Relaxed structures from a DFT study of the step O-H* + SiMe3(NMe2) → O-SiMe3* + HNMe2 on hydroxylated MgO(111), with 13.1 bridging OH per nm²

They can include metastable forms, forms that only their symmetry keeps from distorting, and reference structures, such as a clean host or a free molecule. Many lattices were held, and may come from another functional. Learned potentials proposed many of the starting structures, and made any amorphous part.

A slab (3 C, 32 H, 36 Mg, 48 O and 1 Si atoms), relaxed in r2SCAN+rVV10 with the first 36 atoms held:
120
Lattice="10.2758 0 0 -5.1379 8.8991 0 0 0 22" pbc="T T F"
H 0.854 1.482 4.75
H 5.992 1.482 4.75
H 3.423 2.966 4.75
H 8.561 2.966 4.75
H 0.854 4.449 4.75
H 5.992 4.449 4.75
H -1.714 5.932 4.75
H 3.423 5.932 4.75
H 0.854 7.415 4.75
H 5.992 7.415 4.75
H -1.714 8.898 4.75
H 3.424 8.898 4.75
O 0.855 1.48 5.704
O 5.993 1.48 5.704
O 3.424 2.963 5.704
O 8.562 2.963 5.704
O 0.855 4.446 5.704
O 5.993 4.446 5.704
O -1.714 5.929 5.704
O 3.424 5.929 5.704
O 0.855 7.412 5.704
O 5.993 7.412 5.704
O -1.714 8.896 5.704
O 3.424 8.896 5.704
Mg 2.567 1.48 6.766
Mg 7.705 1.48 6.766
Mg -0.002 2.963 6.766
Mg 5.136 2.963 6.766
Mg 2.567 4.446 6.766
Mg 7.705 4.446 6.766
Mg -0.002 5.93 6.766
Mg 5.136 5.93 6.766
Mg -2.57 7.413 6.766
Mg 2.567 7.413 6.766
Mg -0.002 8.896 6.766
Mg 5.136 8.896 6.766
O 4.28 1.479 7.98
O 9.418 1.478 7.977
O 1.715 2.967 7.985
O 6.847 2.963 7.977
O -0.857 4.448 7.977
O 4.279 4.449 7.986
O 1.713 5.929 7.986
O 6.843 5.931 7.985
O -0.859 7.413 7.98
O 4.278 7.411 7.986
O -3.427 8.896 7.98
O 1.712 8.89 7.985
Mg 0.856 1.478 9.186
Mg 5.99 1.479 9.186
Mg 3.427 2.964 9.195
Mg 8.561 2.963 9.179
Mg 0.855 4.45 9.194
Mg 5.989 4.445 9.194
Mg -1.714 5.931 9.186
Mg 3.423 5.929 9.2
Mg 0.854 7.409 9.195
Mg 5.989 7.415 9.195
Mg -1.715 8.896 9.19
Mg 3.426 8.893 9.194
O 2.566 1.48 10.397
O 7.701 1.482 10.382
O -0.002 2.959 10.381
O 5.131 2.962 10.395
O -2.567 4.448 10.381
O 2.578 4.458 10.427
O 0 5.934 10.395
O 5.12 5.933 10.427
O -2.57 7.412 10.398
O 2.571 7.397 10.427
O -0.001 8.896 10.398
O 5.139 8.891 10.396
Mg 6.844 0.003 11.609
Mg -0.856 1.484 11.596
Mg 4.278 1.482 11.615
Mg 1.707 2.955 11.608
Mg 6.852 2.958 11.595
Mg -0.864 4.446 11.595
Mg 4.278 4.451 11.643
Mg -3.419 5.93 11.609
Mg 1.716 5.928 11.644
Mg -0.855 7.412 11.616
Mg 4.276 7.408 11.644
Mg -3.429 8.893 11.616
O 8.557 0.013 12.631
O 0.841 4.434 12.63
O 6.008 4.441 12.63
O 0.851 1.476 12.672
O 5.99 1.484 12.672
O 3.417 2.965 12.681
O 8.561 2.963 12.66
O -1.71 5.928 12.671
O 0.86 7.416 12.681
O 5.992 7.405 12.681
O -1.715 8.895 12.673
O 3.423 5.928 12.908
H 3.427 0.003 13.628
H 8.557 0.074 13.581
H 0.827 1.483 13.626
H 6.012 1.506 13.626
H 3.391 2.903 13.633
H 8.563 2.963 13.614
H 0.786 4.4 13.579
H 6.065 4.408 13.58
H -1.703 5.902 13.626
H -4.214 7.413 13.633
H 0.818 7.47 13.633
Si 3.421 5.924 14.529
H 4.89 3.932 15.071
H 0.961 5.645 15.074
H 4.41 8.192 15.077
H 1.812 4.088 15.181
H 5.815 5.445 15.186
H 2.636 8.234 15.185
C 4.835 4.986 15.361
C 1.903 5.165 15.36
C 3.524 7.616 15.364
H 4.664 5.012 16.444
H 2.013 5.296 16.443
H 3.581 7.455 16.446

A slab (3 C, 32 H, 36 Mg, 48 O and 1 Si atoms), relaxed in rev-vdW-DF2 with the first 36 atoms held:
120
Lattice="10.2758 0 0 -5.1379 8.8991 0 0 0 22" pbc="T T F"
H 0.854 1.482 4.75
H 5.992 1.482 4.75
H 3.423 2.966 4.75
H 8.561 2.966 4.75
H 0.854 4.449 4.75
H 5.992 4.449 4.75
H -1.714 5.932 4.75
H 3.423 5.932 4.75
H 0.854 7.415 4.75
H 5.992 7.415 4.75
H -1.714 8.898 4.75
H 3.424 8.898 4.75
O 0.855 1.48 5.704
O 5.993 1.48 5.704
O 3.424 2.963 5.704
O 8.562 2.963 5.704
O 0.855 4.446 5.704
O 5.993 4.446 5.704
O -1.714 5.929 5.704
O 3.424 5.929 5.704
O 0.855 7.412 5.704
O 5.993 7.412 5.704
O -1.714 8.896 5.704
O 3.424 8.896 5.704
Mg 2.567 1.48 6.766
Mg 7.705 1.48 6.766
Mg -0.002 2.963 6.766
Mg 5.136 2.963 6.766
Mg 2.567 4.446 6.766
Mg 7.705 4.446 6.766
Mg -0.002 5.93 6.766
Mg 5.136 5.93 6.766
Mg -2.57 7.413 6.766
Mg 2.567 7.413 6.766
Mg -0.002 8.896 6.766
Mg 5.136 8.896 6.766
O 4.279 1.48 7.994
O 9.418 1.478 7.991
O 1.715 2.967 7.999
O 6.847 2.963 7.991
O -0.857 4.448 7.991
O 4.279 4.449 8.001
O 1.713 5.929 8.001
O 6.844 5.931 7.999
O -0.858 7.413 7.994
O 4.278 7.411 8.001
O -3.427 8.896 7.994
O 1.712 8.891 7.999
Mg 0.855 1.478 9.213
Mg 5.99 1.48 9.213
Mg 3.427 2.964 9.222
Mg 8.561 2.963 9.206
Mg 0.855 4.45 9.221
Mg 5.989 4.445 9.221
Mg -1.713 5.931 9.213
Mg 3.423 5.929 9.227
Mg 0.854 7.409 9.223
Mg 5.989 7.415 9.223
Mg -1.715 8.896 9.218
Mg 3.426 8.893 9.222
O 2.566 1.479 10.438
O 7.701 1.482 10.422
O -0.002 2.958 10.422
O 5.13 2.962 10.436
O -2.567 4.448 10.422
O 0 5.934 10.436
O -2.57 7.412 10.439
O -0.002 8.897 10.438
O 5.139 8.891 10.436
O 2.578 4.457 10.468
O 5.12 5.933 10.468
O 2.571 7.397 10.468
Mg -0.856 1.484 11.65
Mg 6.851 2.958 11.649
Mg -0.864 4.445 11.649
Mg 6.843 0.004 11.663
Mg 4.278 1.483 11.67
Mg 1.707 2.955 11.662
Mg 4.277 4.452 11.698
Mg -3.418 5.93 11.662
Mg 1.717 5.928 11.698
Mg -0.855 7.412 11.671
Mg 4.275 7.407 11.699
Mg -3.43 8.892 11.671
O 8.557 0.012 12.696
O 0.851 1.476 12.74
O 5.99 1.484 12.74
O 3.417 2.965 12.747
O 8.561 2.962 12.728
O 0.842 4.435 12.695
O 6.008 4.441 12.695
O -1.71 5.928 12.74
O 0.86 7.416 12.747
O 5.992 7.405 12.747
O -1.715 8.895 12.742
O 3.423 5.928 12.982
H 3.427 0.002 13.707
H 8.557 0.073 13.656
H 0.827 1.483 13.704
H 6.012 1.505 13.704
H 3.392 2.9 13.709
H 8.562 2.962 13.693
H 0.787 4.4 13.655
H 6.064 4.409 13.655
H -1.703 5.902 13.704
H -4.211 7.416 13.709
H 0.815 7.47 13.709
Si 3.423 5.925 14.618
H 4.894 3.916 15.165
H 0.948 5.653 15.168
H 4.425 8.204 15.169
H 1.8 4.079 15.273
H 5.832 5.441 15.276
H 2.635 8.252 15.276
C 4.844 4.98 15.456
C 1.895 5.164 15.456
C 3.528 7.628 15.458
H 4.675 5.01 16.547
H 2.006 5.293 16.547
H 3.585 7.466 16.549

A slab (3 C, 32 H, 36 Mg, 48 O and 1 Si atoms), relaxed in PBEsol with the first 36 atoms held:
120
Lattice="10.2758 0 0 -5.1379 8.8991 0 0 0 22" pbc="T T F"
H 0.854 1.482 4.75
H 5.992 1.482 4.75
H 3.423 2.966 4.75
H 8.561 2.966 4.75
H 0.854 4.449 4.75
H 5.992 4.449 4.75
H -1.714 5.932 4.75
H 3.423 5.932 4.75
H 0.854 7.415 4.75
H 5.992 7.415 4.75
H -1.714 8.898 4.75
H 3.424 8.898 4.75
O 0.855 1.48 5.704
O 5.993 1.48 5.704
O 3.424 2.963 5.704
O 8.562 2.963 5.704
O 0.855 4.446 5.704
O 5.993 4.446 5.704
O -1.714 5.929 5.704
O 3.424 5.929 5.704
O 0.855 7.412 5.704
O 5.993 7.412 5.704
O -1.714 8.896 5.704
O 3.424 8.896 5.704
Mg 2.567 1.48 6.766
Mg 7.705 1.48 6.766
Mg -0.002 2.963 6.766
Mg 5.136 2.963 6.766
Mg 2.567 4.446 6.766
Mg 7.705 4.446 6.766
Mg -0.002 5.93 6.766
Mg 5.136 5.93 6.766
Mg -2.57 7.413 6.766
Mg 2.567 7.413 6.766
Mg -0.002 8.896 6.766
Mg 5.136 8.896 6.766
O 4.28 1.479 7.988
O 9.418 1.478 7.986
O 1.714 2.967 7.993
O 6.847 2.963 7.986
O -0.857 4.448 7.986
O 4.279 4.448 7.994
O 1.713 5.929 7.995
O 6.843 5.931 7.993
O -0.859 7.413 7.988
O 4.278 7.411 7.995
O -3.427 8.896 7.988
O 1.712 8.891 7.993
Mg 0.855 1.479 9.204
Mg 5.991 1.48 9.204
Mg 3.427 2.964 9.212
Mg 8.561 2.963 9.199
Mg 0.855 4.449 9.211
Mg 5.989 4.445 9.211
Mg -1.714 5.931 9.204
Mg 3.423 5.929 9.216
Mg 0.854 7.409 9.212
Mg 5.99 7.415 9.212
Mg -1.715 8.896 9.208
Mg 3.426 8.893 9.211
O 2.566 1.48 10.424
O 7.702 1.481 10.411
O -0.002 2.96 10.41
O 5.131 2.962 10.422
O -2.569 4.448 10.41
O 0 5.933 10.422
O -2.571 7.412 10.424
O -0.001 8.896 10.424
O 5.139 8.892 10.422
O 2.578 4.458 10.452
O 5.12 5.933 10.453
O 2.572 7.396 10.453
Mg 6.844 0.003 11.645
Mg -0.857 1.483 11.635
Mg 1.706 2.955 11.644
Mg 6.85 2.959 11.634
Mg -0.863 4.445 11.634
Mg -3.419 5.929 11.644
Mg 4.278 1.482 11.651
Mg 4.277 4.451 11.675
Mg 1.716 5.928 11.675
Mg -0.855 7.412 11.651
Mg 4.276 7.408 11.675
Mg -3.429 8.892 11.651
O 8.558 0.008 12.677
O 0.852 1.476 12.713
O 5.989 1.482 12.713
O 3.418 2.966 12.72
O 8.561 2.962 12.702
O 0.845 4.437 12.676
O 6.004 4.443 12.676
O -1.711 5.929 12.713
O 0.86 7.414 12.72
O 5.991 7.405 12.721
O -1.715 8.895 12.714
O 3.423 5.928 12.957
H 8.56 0.026 13.64
H 0.827 4.428 13.639
H 6.02 4.43 13.639
H 3.426 -0.001 13.678
H 0.824 1.483 13.676
H 6.013 1.506 13.676
H 3.393 2.92 13.683
H 8.562 2.962 13.665
H -1.703 5.901 13.676
H -4.229 7.407 13.683
H 0.831 7.459 13.683
Si 3.423 5.927 14.586
H 4.89 3.92 15.121
H 0.952 5.658 15.123
H 4.426 8.2 15.124
H 1.804 4.083 15.233
H 5.828 5.446 15.236
H 2.636 8.25 15.236
C 4.841 4.983 15.417
C 1.897 5.169 15.417
C 3.529 7.626 15.419
H 4.675 5.008 16.51
H 2.003 5.297 16.51
H 3.589 7.469 16.511
